Relaxed structures: C49-TiSi2 on CdTe(110)

The contact is strained to fit the semiconductor's face, in one or more orientations, and the learned potential PET-MAD chose the terminations. DFT then relaxed each cell, with the semiconductor's middle held.

A periodic cell with two interfaces (Cd38Si52Te41Ti29), relaxed in r2SCAN:
160
Lattice="0 6.5606 0 -13.9172 0 0 -5.7865 3.1913 42.1979" pbc="T T T"
Cd -9.278 0 0
Cd -4.639 0 0
Cd 0 0 0
Te -11.598 1.64 0
Te -6.959 1.64 0
Te -2.32 1.64 0
Cd -11.598 3.28 2.32
Cd -6.959 3.28 2.32
Cd -2.319 3.28 2.32
Te -13.917 4.92 2.32
Te -9.278 4.92 2.32
Te -4.639 4.92 2.32
Te -11.598 1.64 4.639
Te -6.959 1.64 4.639
Te -2.319 1.64 4.639
Cd -13.917 6.561 4.639
Cd -9.278 6.561 4.639
Cd -4.639 6.561 4.639
Cd -11.617 3.3 6.943
Cd -6.936 3.3 6.944
Te -13.942 4.913 6.928
Te -4.611 4.912 6.928
Cd -2.317 3.185 7.038
Te -9.277 4.899 6.958
Cd -14.097 6.689 9.147
Cd -4.454 6.689 9.146
Te -11.597 1.561 9.204
Te -6.954 1.561 9.204
Cd -9.275 6.514 9.283
Te -2.317 1.852 9.501
Cd -11.502 3.374 11.316
Cd -7.046 3.372 11.317
Te -13.991 4.759 11.275
Te -4.559 4.76 11.276
Te -9.274 5.085 11.764
Cd -2.316 4.351 13.165
Cd -12.788 5.758 13.567
Cd -5.764 5.757 13.567
Te -11.019 1.887 13.957
Te -7.531 1.886 13.956
Te -14.471 1.72 14.099
Te -4.078 1.72 14.099
Ti -9.273 6.267 14.487
Si -11.099 4.875 15.398
Si -7.45 4.876 15.401
Si -14.53 4.914 15.46
Si -4.027 4.914 15.46
Ti -12.786 3.033 15.849
Ti -2.319 3.017 15.84
Ti -9.275 3.09 15.809
Ti -5.766 3.033 15.851
Ti -11.017 7.226 16.61
Ti -7.53 7.226 16.61
Ti -14.508 7.199 16.666
Ti -4.05 7.2 16.666
Si -16.238 5.375 17.082
Si -12.766 5.385 17.087
Si -9.272 5.422 17.085
Si -5.785 5.382 17.092
Si -14.502 3.094 17.743
Si -11.018 3.1 17.706
Si -7.532 3.101 17.707
Si -4.054 3.095 17.745
Si -16.238 1.549 18.192
Si -12.75 1.545 18.168
Si -5.802 1.547 18.173
Si -9.273 1.575 18.156
Si -11.015 5.813 18.823
Si -7.53 5.816 18.829
Si -14.501 5.802 18.854
Si -4.057 5.805 18.858
Ti -16.238 3.95 19.394
Ti -12.748 3.957 19.369
Ti -9.273 3.968 19.351
Ti -5.805 3.96 19.378
Ti -11.008 1.517 20.051
Ti -7.538 1.522 20.058
Ti -4.067 1.519 20.06
Ti -14.491 8.075 20.055
Si -16.243 6.242 20.614
Si -12.748 6.234 20.599
Si -9.267 6.238 20.6
Si -5.803 6.235 20.626
Si -14.493 3.937 21.249
Si -11.009 3.94 21.239
Si -7.537 3.947 21.252
Si -4.065 3.944 21.261
Si -16.242 2.411 21.696
Si -12.751 2.407 21.676
Si -9.27 2.412 21.688
Si -5.801 2.413 21.703
Si -14.497 6.679 22.347
Si -11.007 6.68 22.337
Si -7.536 6.691 22.368
Si -4.062 6.691 22.377
Ti -16.241 4.845 22.849
Ti -12.75 4.828 22.849
Ti -9.27 4.849 22.846
Ti -5.801 4.847 22.87
Ti -14.491 2.4 23.526
Ti -11.016 2.403 23.524
Ti -7.54 2.405 23.57
Ti -4.056 2.402 23.572
Si -12.752 7.1 24.077
Si -9.293 7.107 24.144
Si -16.216 7.11 24.153
Si -5.8 7.107 24.173
Si -14.48 4.729 24.75
Si -11.028 4.725 24.754
Si -7.55 4.785 24.778
Si -4.047 4.786 24.776
Si -16.238 3.242 25.31
Si -9.271 3.24 25.307
Si -5.798 3.273 25.29
Si -12.756 3.177 25.377
Si -11.086 7.649 25.805
Si -14.418 7.651 25.808
Si -7.567 7.616 25.855
Si -4.027 7.616 25.859
Ti -12.756 5.651 26.342
Ti -16.195 5.665 26.407
Ti -9.315 5.667 26.407
Ti -5.796 5.652 26.445
Cd -5.79 2.262 27.841
Cd -15.617 2.373 27.903
Cd -9.888 2.375 27.9
Te -7.602 4.763 28.429
Te -3.989 4.766 28.429
Te -14.425 4.971 28.422
Te -11.086 4.972 28.423
Cd -12.742 6.523 30.533
Te -15.178 8.067 30.6
Te -10.309 8.07 30.599
Te -5.787 8.123 30.608
Cd -17.468 6.399 30.729
Cd -8.021 6.399 30.728
Te -12.744 4.849 32.847
Cd -15.066 3.218 32.862
Cd -10.422 3.22 32.862
Cd -5.786 3.203 32.945
Te -17.39 4.806 33.03
Te -8.097 4.807 33.031
Cd -12.743 6.445 35.216
Te -15.033 8.137 35.21
Te -10.455 8.137 35.209
Te -5.785 8.104 35.248
Cd -17.353 6.52 35.287
Cd -8.134 6.52 35.288
Cd -15.065 3.191 37.559
Cd -10.426 3.191 37.559
Cd -5.786 3.191 37.559
Te -17.384 4.831 37.559
Te -12.745 4.831 37.559
Te -8.106 4.831 37.559
Cd -17.384 6.472 39.878
Cd -12.745 6.472 39.878
Cd -8.106 6.472 39.878
Te -15.065 8.112 39.878
Te -10.426 8.112 39.878
Te -5.786 8.112 39.878

A periodic cell with two interfaces (Cd33Si64Te36Ti37), relaxed in r2SCAN:
170
Lattice="0 6.5606 0 -13.9172 0 0 3.8529 1.7616 42.9862" pbc="T T T"
Cd -9.278 0 0
Cd -4.639 0 0
Cd 0 0 0
Te -11.598 1.64 0
Te -6.959 1.64 0
Te -2.32 1.64 0
Cd -11.598 3.28 2.32
Cd -6.959 3.28 2.32
Cd -2.32 3.28 2.32
Te -9.278 4.92 2.32
Te -4.639 4.92 2.32
Te 0 4.92 2.32
Te -11.598 1.64 4.639
Te -6.959 1.64 4.639
Te -2.319 1.64 4.639
Cd -9.278 6.561 4.639
Cd -4.639 6.561 4.639
Cd 0 6.561 4.639
Cd -11.607 3.314 6.927
Cd -6.908 3.363 6.902
Te -0.083 4.838 6.933
Te -9.273 4.904 6.87
Te -4.571 4.945 7.024
Cd -2.386 3.082 7.118
Cd -0.191 6.783 8.918
Te -11.635 1.56 9.136
Cd -9.21 6.662 9.088
Te -6.901 1.739 9.215
Cd -4.566 6.709 9.255
Te -2.333 1.785 9.632
Te -9.084 4.765 11.125
Cd -11.414 3.304 11.348
Cd -6.78 2.964 11.793
Te 0.153 4.491 12.203
Te -5.421 6.041 12.202
Te -10.975 1.157 13.289
Cd -8.517 5.885 13.649
Te -1.299 1.116 13.765
Si -2.898 4.709 14.086
Si -3.904 2.645 14.216
Si -7.985 2.858 14.222
Ti -5.935 1.204 14.299
Ti 0.942 2.751 14.31
Ti 0.978 6.096 14.303
Ti -5.815 4.395 14.359
Si -3.966 1.032 15.99
Ti -8.846 1.16 16.014
Si -10.947 2.873 15.995
Si 0.248 4.415 16.004
Si -10.921 5.936 15.961
Si -6.659 6.077 16.005
Si 0.373 1.127 16.116
Si -6.599 2.776 16.117
Ti -1.881 2.763 16.07
Ti -8.811 4.381 16.133
Si -3.97 4.428 16.143
Ti -1.861 6.023 16.094
Si -10.852 1.123 17.716
Si -3.867 2.718 17.829
Si -10.827 4.417 17.842
Ti -5.926 1.124 17.91
Si -1.191 1.131 17.871
Si -8.166 2.745 17.889
Ti 1.033 2.783 17.907
Ti -5.927 4.426 17.899
Si -1.167 4.398 17.877
Ti 1.027 6.034 17.911
Si -8.14 6.084 17.853
Si -3.861 6.066 17.884
Ti -8.847 1.124 19.696
Si -3.943 1.131 19.719
Si 0.339 1.129 19.689
Si -10.89 2.749 19.666
Si -6.628 2.774 19.705
Ti -1.888 2.763 19.694
Ti -8.844 4.417 19.684
Si -3.943 4.396 19.692
Si 0.337 4.41 19.704
Si -6.64 6.048 19.707
Ti -1.897 6.047 19.684
Si -10.894 6.071 19.664
Si -10.83 1.136 21.502
Ti -5.932 1.129 21.519
Si -1.183 1.122 21.496
Si -8.146 2.769 21.521
Si -3.882 2.766 21.521
Ti 1.037 2.769 21.498
Si -10.824 4.409 21.483
Ti -5.928 4.409 21.529
Si -1.189 4.412 21.504
Si -3.882 6.046 21.529
Si -8.148 6.053 21.523
Ti 1.043 6.051 21.497
Ti -8.856 1.126 23.341
Si 0.348 1.129 23.291
Si -10.906 2.78 23.331
Si -6.616 2.763 23.347
Ti -1.899 2.765 23.288
Ti -8.85 4.415 23.334
Si 0.357 4.412 23.299
Si -10.908 6.045 23.314
Si -6.611 6.052 23.34
Ti -1.898 6.051 23.314
Si -3.951 1.141 23.375
Si -3.952 4.389 23.354
Si -10.861 1.104 25.138
Si -1.159 1.155 25.088
Si -8.146 2.778 25.145
Ti 1.012 2.768 25.1
Si -1.175 4.379 25.076
Ti 1.01 6.062 25.121
Ti -5.947 1.128 25.197
Si -10.872 4.44 25.157
Ti -5.955 4.401 25.169
Si -8.1 6.048 25.175
Si -3.885 6.01 25.164
Si -3.882 2.789 25.261
Ti -1.827 6.018 26.788
Ti -8.939 1.149 26.907
Si -11.009 2.752 26.915
Ti -1.866 2.76 26.901
Ti -8.941 4.411 26.91
Si 0.277 4.411 26.935
Si 0.171 1.145 27.015
Si -3.905 7.586 27.012
Si -6.812 2.791 27.085
Si -6.698 6.026 27.072
Si -10.937 6.095 27.103
Si -3.835 4.517 27.186
Ti 0.9 2.81 28.74
Si -10.925 4.301 28.728
Ti 0.955 6.056 28.719
Ti -5.854 7.736 28.707
Si -3.718 2.694 28.779
Ti -5.825 4.366 28.791
Si -1.284 4.474 28.844
Si -10.872 1.247 28.901
Si -8.903 2.788 28.878
Ti -2.852 6.733 29.23
Cd -8.321 5.978 29.438
Te -7.138 2.722 30.64
Te -0.524 7.598 30.693
Cd -2.913 4.177 30.948
Te -5.037 6.198 30.891
Cd 1.368 4.669 31.199
Te -10.262 6.648 31.414
Cd -0.672 1.66 33.536
Te -3.069 3.269 33.618
Cd -9.917 1.867 33.661
Te 1.548 3.41 33.708
Te -7.817 3.714 33.826
Cd -5.599 2.149 34.212
Cd -3.043 4.992 35.945
Te -0.785 6.692 35.948
Cd 1.531 5.05 36.026
Te -10.14 6.777 36.011
Te -5.402 6.63 36.063
Cd -7.857 5.158 36.17
Cd -10.064 1.762 38.347
Cd -5.425 1.762 38.347
Cd -0.786 1.762 38.347
Te -7.745 3.402 38.347
Te -3.106 3.402 38.347
Te 1.533 3.402 38.347
Cd -7.745 5.042 40.667
Cd -3.106 5.042 40.667
Cd 1.533 5.042 40.667
Te -10.064 6.682 40.667
Te -5.425 6.682 40.667
Te -0.786 6.682 40.667

A periodic cell with two interfaces (Cd33Si69Te37Ti37), relaxed in r2SCAN:
176
Lattice="4.6391 6.5606 0 -9.2781 6.5606 0 1.6842 -2.6999 43.9183" pbc="T T T"
Cd 0 0 0
Te -2.32 1.64 0
Cd -4.639 6.561 0
Cd 0 6.561 0
Te -6.959 8.201 0
Te -2.32 8.201 0
Cd -2.319 3.28 2.32
Cd 2.32 3.28 2.32
Te -4.639 4.921 2.32
Te 0 4.92 2.32
Cd -2.32 9.841 2.32
Te -4.639 11.481 2.32
Cd 0 0 4.639
Te -2.32 1.64 4.639
Cd -4.639 6.561 4.639
Cd 0 6.561 4.639
Te -6.959 8.201 4.639
Te -2.32 8.201 4.639
Cd 2.274 3.318 6.904
Te -4.647 4.905 6.935
Cd -2.34 9.848 6.938
Cd -2.309 3.273 6.963
Te -0.027 4.969 7.004
Te -4.662 11.482 6.972
Cd -4.666 6.644 9.168
Te -7.045 8.153 9.18
Cd -0.101 -0.065 9.341
Te -2.339 1.66 9.304
Te -2.336 8.195 9.253
Cd 0.004 6.545 9.398
Cd 2.248 3.624 11.047
Te -4.674 4.86 11.369
Cd -2.505 10.044 11.352
Cd -2.288 3.256 11.662
Te -0.042 5.037 11.788
Te 4.515 5.083 11.783
Te -1.783 8.545 14.023
Te -5.245 8.622 13.995
Te -2.862 1.862 14.075
Te 0.583 1.927 14.066
Cd -4.83 5.377 14.072
Cd 2.042 5.537 14.139
Ti -4.662 2.95 16.008
Ti 2.295 2.959 16.031
Si -1.492 6.976 16.026
Si 0.707 0.439 16.06
Ti -1.185 2.879 16.074
Si -2.963 4.936 16.055
Si 3.974 4.936 16.103
Si -6.663 5.014 16.088
Si 0.267 4.959 16.099
Si -5.097 7.279 16.128
Ti -3.509 9.487 16.071
Si -2.865 2.199 17.763
Si 0.612 2.298 17.791
Si -4.839 4.837 17.797
Si 2.095 4.902 17.753
Si -1.703 8.838 17.771
Si -1.379 4.8 17.904
Ti -6.779 6.828 17.921
Ti -3.274 6.817 17.905
Ti 0.198 6.806 17.922
Si -5.214 8.951 17.856
Si -3.678 11.378 17.914
Ti -0.938 0.241 17.99
Ti -4.662 2.91 19.645
Si 0.745 0.829 19.699
Ti -1.185 2.904 19.667
Ti 2.294 2.921 19.661
Si -6.549 4.875 19.658
Si -3.112 4.874 19.664
Si 0.399 4.881 19.66
Si 3.855 4.887 19.688
Si -5.059 7.387 19.674
Si -1.576 7.375 19.672
Si 1.895 7.372 19.679
Ti -3.489 9.462 19.677
Ti -0.965 0.25 21.475
Si -2.893 2.362 21.469
Si 0.595 2.386 21.473
Si -4.845 4.828 21.467
Si -1.366 4.825 21.459
Si 2.105 4.837 21.47
Ti -6.753 6.808 21.474
Ti -3.274 6.804 21.463
Ti 0.196 6.803 21.474
Si -5.204 8.939 21.468
Si -1.715 8.925 21.466
Si -3.68 11.395 21.466
Si 0.745 0.809 23.261
Ti -4.662 2.915 23.271
Ti -1.188 2.914 23.267
Ti 2.301 2.918 23.273
Si -6.566 4.888 23.268
Si -3.091 4.882 23.271
Si 0.381 4.886 23.273
Si 3.87 4.888 23.271
Si -5.05 7.373 23.258
Si -1.576 7.366 23.264
Si 1.89 7.371 23.272
Ti -3.494 9.475 23.266
Ti -0.966 0.249 25.047
Si -2.887 2.368 25.078
Si 0.584 2.369 25.06
Si -4.839 4.823 25.087
Si -1.373 4.824 25.089
Si 2.115 4.835 25.08
Ti -6.759 6.808 25.052
Ti -3.274 6.798 25.06
Ti 0.19 6.806 25.074
Si -5.192 8.933 25.058
Si -1.723 8.915 25.072
Si -3.682 11.397 25.075
Si 0.723 0.81 26.849
Si -5.037 7.355 26.826
Ti -4.664 2.896 26.895
Ti -1.193 2.911 26.883
Ti 2.302 2.903 26.853
Si -6.569 4.879 26.86
Si -3.091 4.879 26.899
Si 0.389 4.862 26.867
Si 3.881 4.893 26.874
Si -1.598 7.367 26.888
Si 1.908 7.363 26.852
Ti -3.485 9.472 26.861
Ti -6.746 6.817 28.53
Ti -0.978 0.265 28.641
Ti 0.225 6.784 28.569
Si -5.187 8.889 28.646
Si 0.588 2.232 28.733
Si -4.844 4.79 28.732
Si 2.135 4.826 28.676
Ti -3.319 6.806 28.676
Si -2.871 2.279 28.772
Si -1.36 4.847 28.776
Si 5.603 4.887 28.783
Si -1.736 8.784 28.78
Ti 2.297 2.901 30.357
Si -3.072 4.813 30.437
Si 0.453 4.911 30.403
Si -6.531 4.965 30.43
Ti -4.715 2.863 30.515
Ti -1.163 2.895 30.543
Si 3.883 4.91 30.484
Si 1.789 7.083 30.488
Si -5.36 7.444 30.506
Ti -3.58 9.492 30.454
Ti -1.101 0.219 32.206
Cd -3.649 6.515 32.308
Te 0.991 1.863 32.511
Te -2.055 8.775 32.647
Te -2.97 2.141 32.72
Te -0.63 5.596 34.474
Te 3.849 5.312 34.58
Te -5.156 5.699 34.621
Cd -2.866 10.616 34.628
Cd 1.389 3.721 34.743
Cd -2.875 4.047 35.017
Cd -0.661 0.476 36.875
Cd -0.663 7.041 36.863
Te -2.872 8.875 36.936
Te 1.661 2.112 37.034
Cd -5.166 7.231 36.999
Te -2.962 2.128 37.05
Cd -2.955 3.861 39.279
Cd 1.684 3.861 39.279
Te -5.274 5.501 39.279
Te -0.635 5.501 39.279
Te 4.004 5.501 39.279
Cd -2.955 10.421 39.279
Cd -0.635 0.58 41.599
Te -2.955 2.221 41.599
Te 1.684 2.221 41.599
Cd -5.274 7.141 41.599
Cd -0.635 7.141 41.599
Te -2.955 8.781 41.599
